Relaxed structures from a DFT study of Cl substituting for Si at the coincidence interface of tetragonal MoSi2(110) with N-terminated TiN(111)

They can include metastable forms and reference structures, such as a clean host or a free molecule. Learned potentials proposed many of the starting structures, and made any amorphous part.

A slab (Mo26N36Si52Ti27, net moment 1 μB), relaxed in r2SCAN with the first 30 atoms held:
141
Lattice="9.0347 0 0 4.4959 7.8367 0 0 0 35.65" pbc="T T F"
Ti 1.481 0.875 12.351
Ti 4.508 0.895 12.445
Ti 7.517 0.874 12.396
Ti 2.994 3.488 12.399
Ti 5.972 3.499 12.375
Ti 9.009 3.476 12.351
Ti 4.486 6.066 12.375
Ti 10.533 6.091 12.445
Ti 7.482 6.087 12.453
N 2.892 0.066 13.424
N 4.514 2.606 13.414
N 9.011 5.101 13.424
N 6.029 5.245 13.409
N 12.02 5.245 13.414
N 6.098 0.053 13.511
N 10.524 2.616 13.512
N 0.005 0.003 13.567
N 7.52 2.629 13.567
Mo 9.047 1.76 15.047
Si 2.433 0.372 15.161
Si 6.674 0.386 15.235
Si 2.192 3.023 15.203
Si 6.799 3.035 15.232
Si 9.047 4.551 15.161
Si 4.495 7.013 15.232
Mo 4.515 1.828 15.449
Mo 11.346 5.633 15.449
Mo 6.718 5.645 15.455
Si 4.536 4.381 15.595
Si 8.975 6.952 15.67
Ti 9.014 1.742 5.813
N 7.506 2.616 6.392
N 10.524 2.616 6.388
N 13.518 7.835 6.392
N 3.002 0.001 6.508
N 6.01 0.002 6.511
N 4.498 2.594 6.522
N 6.014 5.237 6.52
N 9.009 5.23 6.507
N 12.002 5.238 6.522
Ti 2.975 1.733 7.263
Ti 6.021 1.733 7.27
Ti 7.52 4.344 7.265
Ti 10.497 4.345 7.263
Ti 4.492 4.355 7.271
Ti 5.989 6.987 7.265
Ti 9.002 6.967 7.305
Ti 12.013 6.986 7.27
N 2.973 3.476 8.748
N 6.021 3.477 8.745
N 4.491 6.118 8.745
N 1.559 0.838 8.833
N 7.454 0.838 8.839
N 4.507 0.863 8.779
N 9.016 3.562 8.833
N 7.516 6.107 8.774
N 10.505 6.107 8.779
Ti 9.022 0.034 9.845
Ti 7.537 2.598 9.845
Ti 10.502 2.603 9.832
Ti 3.008 0.008 9.922
Ti 6.018 0.006 9.941
Ti 4.507 2.608 9.922
Ti 6.016 5.238 9.913
Ti 9.018 5.231 9.922
Ti 12.019 5.237 9.922
N 9.014 1.742 11.111
N 2.995 1.755 11.125
N 6.013 1.751 11.14
N 4.494 4.357 11.144
N 7.505 4.355 11.123
N 10.526 4.351 11.125
N 5.991 6.968 11.123
N 12.025 6.97 11.14
N 9.011 6.973 11.181
Si 10.125 2.385 17.498
Si 3.378 1.129 17.614
Si 7.934 1.116 17.558
Si 5.642 2.396 17.616
Mo 7.9 3.698 17.589
Si 10.173 4.995 17.614
Si 12.4 6.328 17.616
Mo 5.618 7.639 17.589
Mo 3.365 3.703 17.667
Si 5.654 5.029 17.669
Si 7.862 6.307 17.709
Mo 10.165 7.641 17.658
Si 2.241 0.445 19.867
Si 6.774 0.445 19.89
Mo 4.518 1.746 19.889
Mo 9.034 1.753 19.867
Si 2.258 3.062 19.883
Si 6.789 3.064 19.857
Si 9.013 4.349 19.867
Si 4.483 4.351 19.889
Mo 6.759 5.67 19.893
Mo 11.275 5.677 19.887
Si 4.516 6.992 19.858
Si 9.036 6.988 19.9
Si 3.397 1.109 22.144
Si 7.917 1.107 22.121
Si 5.631 2.402 22.143
Si 10.152 2.399 22.141
Mo 3.382 3.712 22.144
Mo 7.893 3.713 22.131
Si 10.166 5.024 22.137
Si 12.399 6.316 22.135
Mo 5.63 7.628 22.137
Mo 10.145 7.631 22.148
Si 5.642 5.022 22.17
Si 7.873 6.316 22.165
Si 2.266 0.437 24.423
Si 6.776 0.447 24.413
Mo 4.509 1.769 24.402
Mo 9.027 1.761 24.364
Si 2.272 3.072 24.436
Si 6.764 3.068 24.403
Si 8.996 4.352 24.38
Mo 6.763 5.666 24.432
Mo 11.286 5.659 24.397
Si 4.518 6.983 24.378
Si 9.035 6.992 24.414
Si 4.496 4.363 24.473
Si 10.063 5.108 26.539
Si 10.14 2.292 26.556
Mo 7.921 3.699 26.611
Si 12.47 6.352 26.62
Mo 5.634 7.617 26.567
Mo 10.197 7.625 26.568
Si 3.545 1.064 26.707
Si 7.92 1.099 26.677
Si 5.644 2.411 26.656
Mo 3.339 3.753 26.739
Si 7.896 6.392 26.794
Si 5.643 5.016 26.902
Mo 9.809 3.694 28.551
Si 11.118 5.815 28.617
Mo 2.207 1.605 28.662
Si 7.64 4.936 28.84
Si 6.436 6.866 28.82
Si 3.274 3.785 29.266
